Relaxed surfaces of BeCrO4 (P3121)

Miller indices refer to the conventional cell with roughly a = 4.9 Å, c = 10.7 Å. A slab's termination, or an adsorbate's site, needn't be the most stable one. Unless it was free, the lattice is the bulk crystal's, which may come from another functional.

A (10-12) slab (12 Be, 12 Cr and 48 O atoms), relaxed in r2SCAN+rVV10:
72
Lattice="4.8654 0 0 0 13.6304 0 0 0 28.5435" pbc="T T F"
O 3.056 6.222 7.193
O 3.273 9.039 8.24
O 1.402 10.942 8.457
Cr 3.657 5.824 8.572
O 3.719 4.121 8.652
O 0.308 6.447 8.746
O 2.775 13.209 8.869
Be 1.485 12.33 9.005
Cr 2.3 9.735 9.239
Be 4.408 3.244 9.625
O 3.959 1.755 9.807
O 2.712 6.356 9.821
Be 1.258 6.995 9.897
O 1.297 8.612 9.895
O 0.394 13.031 9.857
Cr 3.804 0.142 10.02
O 3.174 10.494 10.447
O 0.771 3.67 10.485
O 0.675 6.589 11.406
O 3.198 13.474 11.486
Be 3.748 10.05 11.844
Cr 1.353 3.251 11.966
O 3.711 8.441 12.015
O 1.295 1.614 12.079
O 2.895 3.764 12.124
O 0.39 10.623 12.093
Cr 4.631 7.223 12.59
Be 2.216 0.442 12.687
O 0.424 3.89 13.141
O 2.852 10.661 13.09
O 3.678 6.037 13.21
O 1.314 12.86 13.186
Cr 1.335 11.217 13.282
Be 3.763 4.444 13.362
O 3.192 1.063 13.793
O 0.761 7.823 13.761
O 3.193 4.01 14.782
O 0.759 10.77 14.751
Be 1.331 7.388 15.182
Cr 3.768 0.615 15.262
O 1.246 5.796 15.334
O 2.857 7.942 15.403
O 3.747 12.603 15.357
O 0.419 1.172 15.453
Be 4.649 11.39 15.857
Cr 2.198 4.61 15.954
O 0.463 8.068 16.42
O 2.823 1.209 16.45
O 1.278 3.391 16.528
O 3.727 10.218 16.465
Cr 3.785 8.582 16.577
Be 1.315 1.783 16.7
O 3.108 5.243 17.137
O 0.765 11.989 17.057
O 0.741 1.339 18.096
O 3.203 8.162 18.059
Cr 1.372 11.69 18.524
O 3.73 3.221 18.649
Be 3.691 4.838 18.646
O 0.279 5.477 18.722
O 1.527 10.077 18.737
O 2.826 12.432 18.687
Be 1.975 8.589 18.919
Cr 4.732 2.097 19.304
Be 3.918 13.133 19.539
O 0.343 12.254 19.675
O 2.741 5.385 19.798
O 1.286 7.712 19.892
Cr 1.224 6.008 19.972
O 3.835 0.891 20.086
O 0.841 2.794 20.304
O 0.624 5.61 21.351

A (11-24) slab (18 Be, 18 Cr and 72 O atoms), relaxed in r2SCAN+rVV10 with the first 50 atoms held:
108
Lattice="8.4271 0 0 0 14.4728 0 0 0 26.9069" pbc="T T F"
Cr 6.505 1.44 11.058
Be 6.498 8.679 11.055
O 5.944 2.975 11.176
O 7.219 5.325 11.243
O 5.926 10.192 11.195
O 7.234 12.542 11.266
O 1.208 6.171 12.011
O 3.675 7.008 12.048
O 1.193 13.386 12.032
O 3.709 14.242 12.048
O 0.538 3.572 12.214
O 0.505 10.809 12.216
Be 1.929 2.764 12.255
Cr 0 5.116 12.322
Cr 1.922 9.998 12.258
Be 0 12.347 12.328
O 6.696 8.098 12.542
O 6.714 0.844 12.564
Be 2.284 7.044 12.856
Cr 2.291 14.277 12.859
O 1.731 1.34 12.977
O 3.006 3.689 13.043
O 1.713 8.556 12.996
O 3.021 10.907 13.066
O 5.421 4.535 13.812
O 7.889 5.372 13.848
O 5.406 11.75 13.832
O 7.922 12.606 13.849
O 4.752 1.937 14.014
O 4.719 9.173 14.017
Be 6.143 1.129 14.056
Cr 4.214 3.481 14.123
Cr 6.136 8.363 14.059
Be 4.214 10.712 14.129
O 2.483 6.462 14.343
O 2.501 13.681 14.365
Be 6.498 5.408 14.656
Cr 6.505 12.642 14.659
O 7.219 2.054 14.844
O 5.926 6.921 14.797
O 5.944 14.177 14.777
O 7.234 9.271 14.867
O 1.208 2.899 15.612
O 3.675 3.737 15.649
O 1.193 10.115 15.633
O 3.709 10.971 15.649
O 0.538 0.301 15.815
O 0.505 7.537 15.817
Cr 1.922 6.727 15.86
Be 1.929 13.966 15.857
O 2.483 12.985 7.186
O 7.129 8.571 7.698
O 1.294 2.133 8.44
O 0.48 6.796 8.446
O 1.124 9.456 8.365
O 3.729 3.144 8.519
O 0.459 14.092 8.497
Cr 1.921 13.273 8.61
Cr 8.326 8.36 8.669
Be 0.383 1.041 9.005
O 6.735 11.353 8.979
Be 1.676 6.113 9.061
Cr 2.362 3.108 9.274
O 1.683 4.632 9.377
O 2.945 6.968 9.442
Be 1.797 10.333 9.419
O 1.689 11.841 9.425
O 2.98 14.22 9.463
O 7.921 1.424 10.23
O 5.369 7.799 10.2
O 7.86 8.525 10.248
O 5.405 0.564 10.267
O 4.706 12.461 10.308
O 4.717 5.206 10.413
Cr 6.149 11.634 10.408
Cr 4.171 6.771 10.513
Be 4.165 13.923 10.488
O 2.446 9.719 10.713
O 2.572 2.533 10.808
Be 5.952 4.476 10.925
Cr 8.417 1.823 15.92
Be 0.003 9.157 15.984
Be 2.209 3.94 16.08
O 6.708 4.79 16.107
O 6.694 12.035 16.175
Cr 2.282 11.033 16.491
O 3.011 0.474 16.569
O 1.716 5.275 16.635
O 1.74 12.604 16.623
O 3.016 7.63 16.671
Be 4.436 7.443 17.305
O 7.831 2.062 17.435
O 5.306 8.658 17.433
O 7.903 9.326 17.471
Be 5.802 12.109 17.468
O 5.265 1.568 17.586
O 4.838 6.003 17.642
O 4.904 13.327 17.647
Cr 6.331 5.248 17.656
Cr 4.146 0.329 17.755
O 2.493 10.451 17.929
Be 6.401 2.483 17.955
O 7.41 6.243 18.188
Cr 6.494 9.436 18.321
O 6.029 11.035 18.518
O 6.286 3.868 18.598
O 3.454 0.446 19.149
O 6.67 8.793 19.728

A (01-12) slab (12 Be, 12 Cr and 48 O atoms), relaxed in r2SCAN+rVV10:
72
Lattice="4.8654 0 0 0 13.6304 0 0 0 28.2593" pbc="T T F"
O 1.516 5.837 7.23
O 1.262 1.105 7.944
O 3.074 2.817 8.749
Cr 1.379 5.617 8.772
O 0.682 9.573 8.83
Cr 2.175 1.499 9.149
O 0.391 4.328 9.056
O 2.815 11.217 9.136
O 2.87 5.345 9.429
Be 3.709 12.479 9.423
O 3.227 0.24 9.546
Be 3.769 4.027 9.529
O 0.728 6.999 9.488
Be 0.034 8.302 9.513
O 0.365 12.165 9.469
Cr 1.306 10.84 9.662
O 1.248 1.772 10.497
O 3.721 8.571 10.49
O 3.775 3.625 11.169
O 1.32 10.466 11.243
Be 1.305 1.488 12.038
O 3.186 12.093 12.029
O 0.707 5.313 12.143
Cr 3.719 8.254 12.124
O 0.377 0.147 12.355
O 2.754 6.976 12.41
Cr 4.647 3.997 12.477
Be 2.26 10.863 12.533
O 2.781 1.067 12.618
O 0.362 7.916 12.62
O 0.767 2.743 12.881
Be 1.266 6.576 12.931
O 3.182 9.591 12.895
Cr 3.746 13.413 12.863
O 3.653 4.305 13.748
O 1.33 11.194 13.789
O 1.22 6.316 14.511
O 3.762 13.058 14.47
Be 3.698 4.046 15.329
O 0.749 1.031 15.364
O 3.2 7.879 15.379
Cr 1.313 10.84 15.396
O 2.795 2.706 15.639
O 0.348 9.554 15.642
Be 4.693 13.389 15.727
O 0.322 3.646 15.849
Cr 2.215 6.625 15.783
O 2.81 10.475 15.904
Cr 1.286 2.368 16.136
O 3.139 5.309 16.116
Be 3.737 9.134 16.221
O 0.754 12.159 16.23
O 3.753 0.156 17.016
O 1.343 6.997 17.091
O 1.288 2.051 17.769
O 3.68 8.849 17.763
Cr 3.738 13.413 18.597
Be 2.467 2.319 18.746
Be 1.336 6.595 18.73
O 0.794 10.382 18.714
O 3.16 3.623 18.771
O 0.438 5.277 18.831
Be 1.276 11.773 18.836
O 2.797 12.087 18.79
Cr 4.607 9.123 19.11
O 0.382 13.035 19.124
O 2.824 6.294 19.203
O 3.115 1.049 19.429
Cr 3.812 5.005 19.487
O 0.642 7.805 19.511
O 3.695 9.517 20.315
O 3.948 4.785 21.029

A (10-11) slab (18 Be, 18 Cr and 72 O atoms), relaxed in r2SCAN+rVV10 with the first 38 atoms held:
108
Lattice="9.7307 0 0 2.4327 11.512 0 0 0 26.0435" pbc="T T F"
Be 4.66 5.104 11.061
Be 9.526 5.104 11.061
Be 1.319 1.075 11.549
Be 6.184 1.075 11.549
O 2.811 1.678 11.573
O 7.676 1.678 11.573
O 3.743 4.138 11.963
O 8.608 4.138 11.963
O 5.612 6.049 11.976
O 10.477 6.049 11.976
O 5.61 9.155 12.076
O 10.476 9.155 12.076
O 3.713 11.063 12.107
O 8.578 11.063 12.107
O 5.271 1.996 12.526
O 10.136 1.996 12.526
Cr 3.755 2.604 12.54
Cr 8.621 2.604 12.54
Cr 4.652 10.089 13.022
Cr 9.518 10.089 13.022
Cr 1.323 6.062 13.504
Cr 6.188 6.062 13.504
O 2.838 6.671 13.518
O 7.704 6.671 13.518
O 3.713 9.116 13.937
O 8.578 9.116 13.937
O 5.61 11.024 13.968
O 10.476 11.024 13.968
O 3.179 2.617 14.068
O 8.045 2.617 14.068
O 1.31 4.529 14.081
O 6.175 4.529 14.081
O 5.243 6.989 14.47
O 10.109 6.989 14.47
Be 3.752 7.592 14.494
Be 8.617 7.592 14.494
Be 2.228 3.562 14.982
Be 7.093 3.562 14.982
O 5.131 3.254 7.589
O 9.885 3.363 7.619
O 8.96 0.86 7.858
Be 3.793 2.663 8.021
O 6.623 5.355 7.973
O 10.763 5.873 7.99
Be 8.745 2.351 8.058
O 7.916 10.845 8.099
O 8.039 7.646 8.173
O 3.561 1.196 8.267
O 2.693 3.749 8.303
O 2.934 7.7 8.28
O 3.521 10.555 8.445
Cr 1.166 4.299 8.497
Be 11.195 7.274 8.492
Cr 6.233 3.984 8.612
O 7.577 3 8.758
Cr 4.608 0.161 9.1
Cr 2.439 11.499 9.068
O 10.331 8.068 9.524
Cr 8.622 7.585 9.609
O 5.303 8.179 9.624
Cr 3.771 7.657 9.718
O 11.093 10.575 9.932
O 6.164 10.642 10.043
O 0.723 1.093 10.072
O 5.607 1.061 10.062
O 5.544 4.195 10.092
O 10.5 4.216 10.065
O 8.6 6.021 10.118
O 3.698 6.1 10.226
O 7.742 8.534 10.609
Be 11.097 9.137 10.593
Be 6.229 9.167 10.586
O 2.905 8.557 10.764
O 0.463 0.085 15.293
O 5.295 0.175 15.405
Be 6.237 11.015 15.458
Be 11.077 11.041 15.453
O 1.258 2.558 15.809
O 6.176 2.656 15.938
O 8.076 4.441 15.983
O 3.106 4.469 15.96
O 3.147 7.619 15.973
O 8.054 7.569 15.982
O 11.014 9.577 16.025
O 6.247 9.563 16.09
Cr 1.329 1.003 16.323
O 2.857 0.473 16.423
Cr 6.18 1.088 16.434
O 7.889 0.593 16.525
Cr 2.148 8.508 16.943
Cr 7.333 8.681 16.977
O 5.118 5.725 17.278
Cr 3.797 4.713 17.435
Be 8.756 1.375 17.561
Cr 8.448 4.353 17.557
O 8.404 9.655 17.578
O 10.819 7.466 17.748
O 0.499 0.95 17.764
O 9.968 4.912 17.775
O 5.572 1.034 17.859
Be 1.334 6.006 18.024
Be 6.309 6.329 17.986
O 3.019 9.304 17.974
O 8.323 2.777 18.062
O 4.22 3.362 18.092
O 6.571 7.811 18.199
O 7.415 5.278 18.421
O 2.682 5.433 18.452

A (10-10) slab (9 Be, 9 Cr and 36 O atoms), relaxed in r2SCAN+rVV10 with the first 34 atoms held:
54
Lattice="4.8654 0 0 0 10.7132 0 0 0 30.1241" pbc="T T F"
O 0.745 3.001 11.387
O 0.747 8.356 11.354
O 3.743 6.572 12.041
O 3.713 1.214 12.056
O 2.811 4.141 12.579
O 2.838 9.499 12.561
Be 1.319 3.571 12.778
Cr 1.323 8.928 12.771
Be 3.752 0 13.133
Cr 3.755 5.357 13.14
O 0.406 4.785 13.349
O 0.378 10.143 13.331
O 1.28 2.357 13.854
O 1.31 7.712 13.869
O 3.177 0.57 14.524
O 3.179 5.928 14.557
Cr 2.22 1.786 15.062
Be 2.228 7.142 15.062
O 3.177 3.001 15.6
O 3.179 8.356 15.567
O 1.28 1.214 16.27
O 1.31 6.572 16.255
O 0.378 4.141 16.793
O 0.406 9.499 16.775
Be 3.752 3.571 16.991
Cr 3.755 8.928 16.984
Be 1.319 0 17.346
Cr 1.323 5.357 17.353
O 2.811 10.143 17.545
O 2.838 4.785 17.563
O 3.713 2.357 18.068
O 3.743 7.712 18.083
O 0.745 0.57 18.737
O 0.747 5.928 18.771
O 3.203 8.384 7.147
O 0.432 9.5 8.293
Cr 3.802 8.809 8.514
O 2.835 9.92 9.285
Be 1.335 10.269 9.283
O 3.918 7.458 9.52
O 3.788 2.266 9.644
O 0.815 0.508 10.337
Cr 4.676 1.757 10.826
Be 4.405 7.438 10.945
Be 4.405 6.846 19.179
Cr 4.676 1.815 19.298
O 0.815 3.064 19.787
O 3.788 1.305 20.48
O 3.918 6.826 20.604
Be 1.335 4.015 20.841
O 2.835 4.365 20.839
Cr 3.802 5.475 21.61
O 0.432 4.785 21.831
O 3.203 5.901 22.977

A (11-22) slab (15 Be, 15 Cr and 60 O atoms), relaxed in r2SCAN+rVV10 with the first 44 atoms held:
90
Lattice="8.4271 0 0 0 11.7663 0 0 0 27.9842" pbc="T T F"
O 7.234 0.179 11.597
O 3.006 6.073 11.57
O 3.709 2.036 11.822
O 7.889 7.922 11.821
O 6.714 3.218 11.984
O 5.421 7.114 12.042
O 2.483 9.111 11.958
O 1.193 1.217 12.069
O 1.731 3.816 12.225
O 5.926 9.686 12.25
Cr 2.291 2.318 12.583
Be 6.498 8.203 12.58
Be 0 0.319 12.669
Cr 4.214 6.205 12.661
O 4.752 4.702 13.031
O 0.505 10.586 13.033
Be 6.143 3.946 13.318
Cr 1.922 9.827 13.321
O 7.219 5.067 13.785
O 3.021 10.94 13.812
O 7.922 1.031 14.037
O 3.675 6.916 14.036
O 2.501 2.212 14.199
O 6.696 8.105 14.173
O 5.406 0.211 14.284
O 1.208 6.108 14.257
O 5.944 2.81 14.44
O 1.713 8.68 14.465
Cr 6.505 1.312 14.798
Be 2.284 7.197 14.795
Cr 0 5.199 14.876
Be 4.214 11.079 14.884
O 0.538 3.696 15.246
O 4.719 9.58 15.248
Be 1.929 2.94 15.533
Cr 6.136 8.821 15.536
O 3.006 4.061 16
O 7.234 9.934 16.027
O 3.709 0.025 16.252
O 7.889 5.91 16.251
O 6.714 1.206 16.414
O 2.483 7.099 16.388
O 1.731 1.804 16.655
O 5.926 7.674 16.68
O 2.934 7.769 7.309
O 1.818 0.121 7.432
O 5.373 8.794 7.647
O 4.275 11.11 8.122
Cr 4.17 7.81 8.258
Be 5.404 10.132 8.417
O 4.768 6.256 8.456
Cr 2.774 11.65 8.639
Be 6.087 5.925 9.132
O 3.016 1.322 9.434
O 7.162 7.063 9.364
O 6.393 10.288 9.635
O 6.366 4.564 9.68
O 3.754 8.454 9.733
O 2.121 10.531 9.687
O 8.122 2.584 9.846
O 1.165 8.105 9.833
O 5.552 1.995 9.864
Cr 6.719 3.073 10.339
Be 2.418 9.123 10.307
Be 4.228 1.369 10.442
Cr 8.392 7.218 10.437
O 0.509 5.696 10.813
O 4.625 11.622 11.041
Cr 6.063 10.887 11.144
Be 1.747 5.162 11.521
O 1.137 11.008 16.518
Be 6.412 6.211 16.642
O 5.449 5.066 16.667
Cr 2.276 0.297 17.007
Cr 4.157 4.134 17.177
Be 8.386 10.052 17.182
O 4.716 2.594 17.501
O 0.503 8.597 17.481
Be 5.937 1.713 17.681
Cr 1.993 7.93 17.748
O 3.064 9.166 18.134
O 3.546 4.721 18.483
O 7.75 10.71 18.485
O 2.621 11.765 18.594
Be 3.601 10.473 18.683
O 1.876 6.931 18.94
O 6.418 1.229 19.042
O 5.063 10.66 19.046
Cr 6.543 11.363 19.401
O 6.884 11.203 20.911

A (0001) slab (6 Be, 6 Cr and 24 O atoms), relaxed in r2SCAN+rVV10 with the first 14 atoms held:
36
Lattice="4.8654 0 0 0 8.4271 0 0 0 24.9932" pbc="T T F"
Be 2.228 0 10.711
Be 4.66 4.214 10.711
O 1.31 1.193 11.281
O 3.743 5.406 11.281
O 0.747 3.709 11.925
O 3.179 7.922 11.925
Cr 1.323 2.291 12.497
Cr 3.755 6.505 12.497
O 2.838 2.501 13.068
O 0.406 6.714 13.068
O 0.378 1.731 13.712
O 2.811 5.944 13.712
Be 3.752 1.929 14.282
Be 1.319 6.143 14.282
O 3.065 2.435 7.669
O 0.055 7.082 8.028
O 2.569 6.281 8.274
O 0.451 1.587 8.499
Be 3.521 7.495 8.504
Cr 3.834 1.895 8.922
Cr 1.113 6.291 9.025
O 3.122 0.259 9.381
O 0.635 4.791 9.417
O 3.772 3.002 10.169
O 1.215 7.171 10.381
O 3.251 0.457 14.663
O 0.548 4.755 14.742
O 1.435 7.074 15.565
O 3.564 2.849 15.657
Cr 2.57 8.205 16.003
Cr 4.767 4.084 16.079
Be 2.277 2.482 16.529
O 1.897 1.06 16.858
O 1.172 3.474 16.948
O 3.691 7.58 16.895
O 4.027 5.099 16.979

A (10-11) slab (30 Be, 30 Cr and 120 O atoms), relaxed in r2SCAN+rVV10 with the first 70 atoms held:
180
Lattice="9.7307 0 0 2.4327 11.512 0 0 0 33.8858" pbc="T T F"
Cr 1.323 6.062 13.504
Cr 6.188 6.062 13.504
O 2.838 6.671 13.518
O 7.704 6.671 13.518
O 3.713 9.116 13.937
O 8.578 9.116 13.937
O 5.61 11.024 13.968
O 10.476 11.024 13.968
O 3.179 2.617 14.068
O 8.045 2.617 14.068
O 1.31 4.529 14.081
O 6.175 4.529 14.081
O 5.243 6.989 14.47
O 10.109 6.989 14.47
Be 3.752 7.592 14.494
Be 8.617 7.592 14.494
Be 2.228 3.562 14.982
Be 7.093 3.562 14.982
O 0.378 0.136 15.495
O 5.243 0.136 15.495
Be 6.184 11.045 15.471
Be 11.05 11.045 15.471
O 1.31 2.595 15.884
O 6.175 2.595 15.884
O 3.179 4.507 15.897
O 8.045 4.507 15.897
O 3.177 7.613 15.997
O 8.043 7.613 15.997
O 6.146 9.521 16.028
O 11.011 9.521 16.028
O 2.838 0.453 16.447
O 7.704 0.453 16.447
Cr 1.323 1.062 16.461
Cr 6.188 1.062 16.461
Cr 2.22 8.547 16.943
Cr 7.085 8.547 16.943
Cr 3.755 4.52 17.425
Cr 8.621 4.52 17.425
O 5.271 5.129 17.439
O 10.136 5.129 17.439
O 6.146 7.573 17.858
O 11.011 7.573 17.858
O 3.177 9.481 17.889
O 8.043 9.481 17.889
O 0.747 1.075 17.989
O 5.612 1.075 17.989
O 3.743 2.987 18.002
O 8.608 2.987 18.002
O 2.811 5.446 18.391
O 7.676 5.446 18.391
Be 1.319 6.049 18.415
Be 6.184 6.049 18.415
Be 4.66 2.02 18.903
Be 9.526 2.02 18.903
Be 3.752 9.503 19.392
Be 8.617 9.503 19.392
O 5.243 10.105 19.416
O 10.109 10.105 19.416
O 3.743 1.053 19.805
O 8.608 1.053 19.805
O 0.747 2.965 19.818
O 5.612 2.965 19.818
O 5.61 6.07 19.918
O 10.476 6.07 19.918
O 3.713 7.979 19.949
O 8.578 7.979 19.949
O 2.838 10.423 20.368
O 7.704 10.423 20.368
Cr 6.188 11.032 20.382
Cr 11.054 11.032 20.382
O 5.067 3.289 7.589
O 9.803 3.407 7.599
O 9.008 0.865 7.815
O 10.706 5.911 7.944
Be 8.715 2.342 8.027
Be 3.728 2.702 8.026
O 6.672 5.306 7.963
O 7.815 10.844 8.09
O 7.997 7.64 8.162
O 3.507 1.234 8.292
O 2.617 3.776 8.286
O 2.914 7.699 8.277
O 3.551 10.56 8.445
Cr 1.093 4.341 8.47
Be 11.165 7.294 8.462
Cr 6.213 3.959 8.605
O 7.507 2.908 8.734
Cr 2.461 11.51 9.043
Cr 4.546 0.181 9.106
O 10.299 8.091 9.488
Cr 8.587 7.62 9.596
O 5.272 8.211 9.625
Cr 3.746 7.667 9.718
O 11.093 10.591 9.883
O 5.586 1.059 10.049
O 10.425 4.282 10.034
O 0.722 1.104 10.065
O 5.546 4.199 10.091
O 6.099 10.683 10.07
O 3.705 6.112 10.23
O 8.535 6.078 10.165
O 7.722 8.608 10.568
Be 6.199 9.197 10.583
Be 11.064 9.158 10.551
O 2.863 8.558 10.759
Be 4.673 5.114 11.063
Be 9.45 5.147 11.099
Be 1.33 1.079 11.532
Be 6.159 1.088 11.522
O 7.686 1.632 11.598
O 2.818 1.707 11.569
O 8.609 4.102 11.935
O 3.739 4.166 11.975
O 5.627 6.054 11.972
O 10.461 6.05 11.973
O 10.395 9.191 12.003
O 5.63 9.138 12.094
O 3.741 11.061 12.093
O 8.522 11.096 12.158
O 5.28 2.037 12.519
Cr 3.76 2.627 12.541
Cr 8.627 2.573 12.544
O 10.146 1.976 12.551
Cr 4.661 10.084 13.02
Cr 9.491 10.111 13.02
Cr 4.647 7.004 20.865
Cr 9.504 6.988 20.866
Cr 1.329 3.007 21.343
Cr 6.198 2.96 21.344
O 2.849 3.6 21.339
O 7.717 3.551 21.362
O 8.543 6.003 21.738
O 3.717 6.028 21.783
O 5.561 7.981 21.818
O 6.174 1.424 21.922
O 1.313 1.477 21.95
O 10.46 7.88 21.855
O 5.599 11.048 21.913
O 10.489 11.037 21.913
O 5.259 3.892 22.309
O 10.117 3.942 22.292
Be 3.763 4.498 22.355
Be 8.595 4.502 22.363
Be 2.163 0.443 22.789
Be 7.103 0.463 22.828
O 7.736 8.503 23.141
Be 11.077 7.88 23.344
Be 6.181 7.956 23.294
O 2.836 8.545 23.276
O 3.684 11.039 23.737
O 8.57 10.967 23.656
O 7.98 1.372 23.804
O 3.189 4.464 23.833
O 8.002 4.544 23.83
O 6.116 6.479 23.84
O 3.144 1.304 23.853
O 1.36 6.434 23.984
Cr 8.608 9.413 24.175
O 10.128 8.861 24.291
Cr 3.715 9.487 24.28
O 5.428 9.004 24.377
Cr 6.966 5.416 24.778
Cr 2.479 5.569 24.846
O 9.93 2.704 25.145
Cr 8.643 1.646 25.287
Cr 3.521 1.23 25.421
O 3.55 6.559 25.421
Be 6.291 9.781 25.418
O 5.037 1.809 25.631
O 5.903 4.358 25.554
O 7.771 9.369 25.611
O 3.111 9.463 25.707
O 7.8 6.219 25.833
Be 6.141 2.897 25.851
Be 1.418 3.235 25.864
O 5.845 11.168 25.935
O 9.11 0.316 25.956
O 1.751 4.702 26.087
O 2.48 2.145 26.289
O 7.489 2.331 26.286

A (10-12) slab (18 Be, 18 Cr and 72 O atoms), relaxed in r2SCAN+rVV10 with the first 36 atoms held:
108
Lattice="4.8654 0 0 0 13.6304 0 0 0 35.167" pbc="T T F"
O 3.177 3.991 14.753
O 0.747 10.787 14.78
Cr 3.755 0.618 15.231
Be 1.319 7.429 15.236
O 1.28 5.809 15.332
O 3.743 12.614 15.343
O 0.406 1.197 15.419
O 2.811 8 15.432
Cr 2.22 4.614 15.928
Be 4.66 11.429 15.928
O 2.811 1.227 16.423
O 0.406 8.03 16.436
O 1.28 3.418 16.524
O 3.743 10.244 16.513
Be 1.319 1.798 16.619
Cr 3.755 8.609 16.625
O 3.177 5.237 17.102
O 0.747 12.071 17.075
O 0.745 1.386 18.065
O 3.179 8.182 18.092
Be 3.752 4.824 18.548
Cr 1.323 11.644 18.542
O 3.713 3.204 18.643
O 0.378 5.395 18.744
O 1.31 10.009 18.654
O 2.838 12.222 18.731
Cr 4.652 2.009 19.239
Be 2.228 8.824 19.239
O 2.838 5.425 19.748
O 0.378 12.253 19.735
O 3.713 0.813 19.835
O 1.31 7.639 19.825
Cr 1.323 6.004 19.936
Be 3.752 12.823 19.931
O 0.745 2.631 20.414
O 3.179 9.466 20.387
O 3.046 6.23 7.207
O 3.284 9.022 8.273
O 1.401 10.917 8.46
O 3.697 4.108 8.642
Cr 3.641 5.814 8.582
O 0.293 6.429 8.771
O 2.766 13.189 8.857
Be 1.478 12.306 9.001
Cr 2.296 9.719 9.259
Be 4.39 3.226 9.606
O 3.95 1.736 9.79
O 2.695 6.332 9.837
O 0.384 13.012 9.849
Be 1.245 6.98 9.921
O 1.291 8.595 9.908
Cr 3.794 0.123 10.007
O 0.75 3.662 10.47
O 3.154 10.488 10.471
O 0.672 6.589 11.435
O 3.183 13.458 11.473
Cr 1.338 3.243 11.947
Be 3.726 10.045 11.874
O 3.696 8.434 12.03
O 1.282 1.607 12.059
O 2.881 3.76 12.099
O 0.365 10.614 12.124
Cr 4.619 7.223 12.614
Be 2.194 0.422 12.665
O 0.411 3.88 13.127
O 2.829 10.652 13.116
O 3.664 6.028 13.223
O 1.296 12.861 13.193
Be 3.752 4.442 13.323
Cr 1.314 11.214 13.308
O 3.176 1.06 13.765
O 0.736 7.821 13.79
O 0.744 5.562 21.402
O 3.168 12.432 21.377
Be 1.32 2.18 21.844
O 1.231 0.595 21.944
Cr 3.746 9.038 21.859
O 2.844 2.742 22.04
O 3.729 7.392 21.974
O 0.396 9.601 22.051
Be 4.627 6.2 22.502
Cr 2.186 13.03 22.553
O 2.798 9.638 23.043
O 0.448 2.863 23.068
O 3.715 5.015 23.108
O 1.264 11.819 23.137
Cr 3.77 3.38 23.22
Be 1.293 10.208 23.293
O 3.105 0.033 23.732
O 0.75 6.795 23.694
O 3.182 2.961 24.697
O 0.721 9.765 24.696
Cr 1.362 6.499 25.16
Be 3.678 13.273 25.246
O 0.263 0.29 25.33
O 2.817 7.24 25.318
O 3.724 11.658 25.259
O 1.517 4.886 25.377
Be 1.957 3.396 25.561
Cr 4.729 10.534 25.908
Be 3.911 7.946 26.166
O 0.333 7.064 26.31
O 2.725 0.193 26.396
O 1.264 2.515 26.525
Cr 1.208 0.809 26.585
O 3.833 9.336 26.707
O 0.851 11.231 26.894
O 0.613 0.392 27.96
